Relaxed crystal structures

LaPt2H2 (P6/mmm), relaxed in r2SCAN:
{"group": "P6/mmm", "cell": {"a": 4.744, "c": 3.627}, "sites": [["La", "1a", 0, 0, 0], ["Pt", "2d", "1/3", "2/3", 0.5], ["H", "2c", "1/3", "2/3", 0]]}

LaMg2H7 (P41212), relaxed in r2SCAN:
{"group": "P4_12_12", "cell": {"a": 6.563, "c": 9.092}, "sites": [["La", "4a", 0.2394, 0.2394, 0], ["Mg", "8b", 0.2602, 0.0307, 0.6435], ["H", "8b", 0.365, 0.3713, 0.2457], ["H", "8b", 0.0412, 0.4534, 0.1684], ["H", "8b", 0.3426, 0.5825, 1.0248], ["H", "4a", 0.7443, 0.7443, 0]]}

LaAlH6 (R-3m), relaxed in r2SCAN:
{"group": "R-3m", "cell": {"a": 4.568, "c": 12.601}, "sites": [["La", "3b", 0, 0, 0.5], ["Al", "3a", 0, 0, 0], ["H", "18h", 0.8273, 0.1727, 0.0798]]}

La2Be3H12 (Im-3m), relaxed in r2SCANh:
{"group": "Im-3m", "cell": {"a": 8.871}, "sites": [["La", "8c", 0.25, 0.25, 0.25], ["Be", "12d", 0.25, 0, 0.5], ["H", "48j", 0, 0.1771, 0.355]]}

LaMgBeH7 (Cm), relaxed in r2SCANh:
{"group": "Cm", "cell": {"a": 5.982, "b": 6.414, "c": 5.355, "beta": 101.48}, "sites": [["La", "2a", 0, 0, 0], ["Mg", "2a", 0.3398, 0, 0.5925], ["Be", "2a", 0.6087, 0, 0.2979], ["H", "2a", 0.0326, 0, 0.4412], ["H", "2a", 0.3624, 0, 0.2405], ["H", "2a", 0.6517, 0, 0.5745], ["H", "4b", 0.191, 0.3227, 0.1849], ["H", "4b", 0.294, 0.1941, 0.8315]]}

LaMgBeH7 (Cm), relaxed in r2SCAN:
{"group": "Cm", "cell": {"a": 5.983, "b": 6.422, "c": 5.351, "beta": 101.59}, "sites": [["La", "2a", 0, 0, 0], ["Mg", "2a", 0.3403, 0, 0.5938], ["Be", "2a", 0.6102, 0, 0.2994], ["H", "2a", 0.0325, 0, 0.4427], ["H", "2a", 0.363, 0, 0.2422], ["H", "2a", 0.6528, 0, 0.577], ["H", "4b", 0.1918, 0.3229, 0.1851], ["H", "4b", 0.2949, 0.1939, 0.833]]}

LaMgBeH7 (P1), relaxed in r2SCAN:
{"group": "P1", "cell": {"a": 4.307, "b": 4.483, "c": 5.178, "alpha": 95.35, "beta": 101.32, "gamma": 93.5}, "sites": [["La", "1a", 0, 0, 0], ["Mg", "1a", 0.2855, 0.3861, 0.593], ["Be", "1a", 0.6345, 0.5856, 0.3133], ["H", "1a", 0.0233, 0.0312, 0.4712], ["H", "1a", 0.052, 0.4883, 0.8433], ["H", "1a", 0.4334, 0.3035, 0.2698], ["H", "1a", 0.487, 0.1483, 0.8476], ["H", "1a", 0.5218, 0.7887, 0.1269], ["H", "1a", 0.6043, 0.6937, 0.5806], ["H", "1a", 0.9425, 0.5146, 0.2675]]}

LaBeZnH7 (Cm), relaxed in r2SCANh:
{"group": "Cm", "cell": {"a": 5.959, "b": 6.507, "c": 4.97, "beta": 100.41}, "sites": [["La", "2a", 0, 0, 0], ["Zn", "2a", 0.3442, 0, 0.6169], ["Be", "2a", 0.6107, 0, 0.3236], ["H", "2a", 0.0454, 0, 0.4895], ["H", "2a", 0.3629, 0, 0.2689], ["H", "2a", 0.6494, 0, 0.6217], ["H", "4b", 0.1918, 0.3255, 0.197], ["H", "4b", 0.3159, 0.1894, 0.8284]]}

LaBe2H7 (P41212), relaxed in r2SCANh:
{"group": "P4_12_12", "cell": {"a": 6.096, "c": 8.622}, "sites": [["La", "4a", 0.2553, 0.2553, 0], ["Be", "8b", 0.7448, 0.5578, 0.0987], ["H", "8b", 0.6214, 0.6251, 0.2411], ["H", "8b", 0.987, 0.5183, 0.1185], ["H", "8b", 0.6357, 0.3828, 0.0011], ["H", "4a", 0.7466, 0.7466, 0]]}

LaMgBeH7 (P1), relaxed in r2SCANh:
{"group": "P1", "cell": {"a": 4.104, "b": 4.433, "c": 5.635, "alpha": 86.74, "beta": 85.12, "gamma": 88.29}, "sites": [["La", "1a", 0, 0, 0], ["Mg", "1a", 0.7286, 0.664, 0.5465], ["Be", "1a", 0.3815, 0.4682, 0.244], ["H", "1a", 0.0363, 0.4974, 0.2176], ["H", "1a", 0.4458, 0.3764, 0.4771], ["H", "1a", 0.4925, 0.2617, 0.0703], ["H", "1a", 0.5107, 0.7648, 0.1921], ["H", "1a", 0.53, 0.9218, 0.7821], ["H", "1a", 0.9768, 0.5217, 0.7983], ["H", "1a", 0.9771, 0.9764, 0.4097]]}

LaMgBeH7 (P1), relaxed in r2SCAN:
{"group": "P1", "cell": {"a": 4.108, "b": 4.438, "c": 5.621, "alpha": 86.7, "beta": 85.08, "gamma": 88.28}, "sites": [["La", "1a", 0, 0, 0], ["Mg", "1a", 0.7288, 0.664, 0.5468], ["Be", "1a", 0.3811, 0.4672, 0.2459], ["H", "1a", 0.0355, 0.4976, 0.2192], ["H", "1a", 0.4462, 0.3752, 0.4795], ["H", "1a", 0.4916, 0.261, 0.071], ["H", "1a", 0.5107, 0.7647, 0.1946], ["H", "1a", 0.5296, 0.9203, 0.7833], ["H", "1a", 0.9762, 0.5219, 0.7992], ["H", "1a", 0.9779, 0.977, 0.4115]]}

LaMgBeH7 (P212121), relaxed in r2SCAN:
{"group": "P2_12_12_1", "cell": {"a": 6.158, "b": 6.648, "c": 8.868}, "sites": [["La", "4a", 0.4956, 0.2578, 0.1284], ["Mg", "4a", 0.7492, 0.7714, -0.0258], ["Be", "4a", 0.9758, 0.5701, 0.2188], ["H", "4a", 0.8735, 0.619, 0.3633], ["H", "4a", 0.2167, 0.5619, 0.2283], ["H", "4a", 0.8769, 0.4083, 0.1258], ["H", "4a", 0.9238, 0.5867, 0.8544], ["H", "4a", 0.7461, 0.0606, 1.0135], ["H", "4a", 0.5591, 0.6155, 0.119], ["H", "4a", 0.9624, 0.7488, 0.1267]]}

LaMgBeH7 (P41), relaxed in r2SCAN:
{"group": "P4_1", "cell": {"a": 6.387, "c": 8.909}, "sites": [["La", "4a", 0.2442, 0.7725, 0], ["Mg", "4a", 0.5153, 0.2499, 0.8638], ["Be", "4a", 0.7415, 0.0633, 0.1074], ["H", "4a", 0.615, 0.1079, 0.2481], ["H", "4a", 0.9662, 0.0188, 0.1251], ["H", "4a", 0.6366, 0.9047, 0.0049], ["H", "4a", 0.6706, 0.094, 0.7301], ["H", "4a", 0.5405, 0.5545, 0.9132], ["H", "4a", 0.3457, 0.1174, 0.0149], ["H", "4a", 0.7236, 0.2523, 0.0169]]}
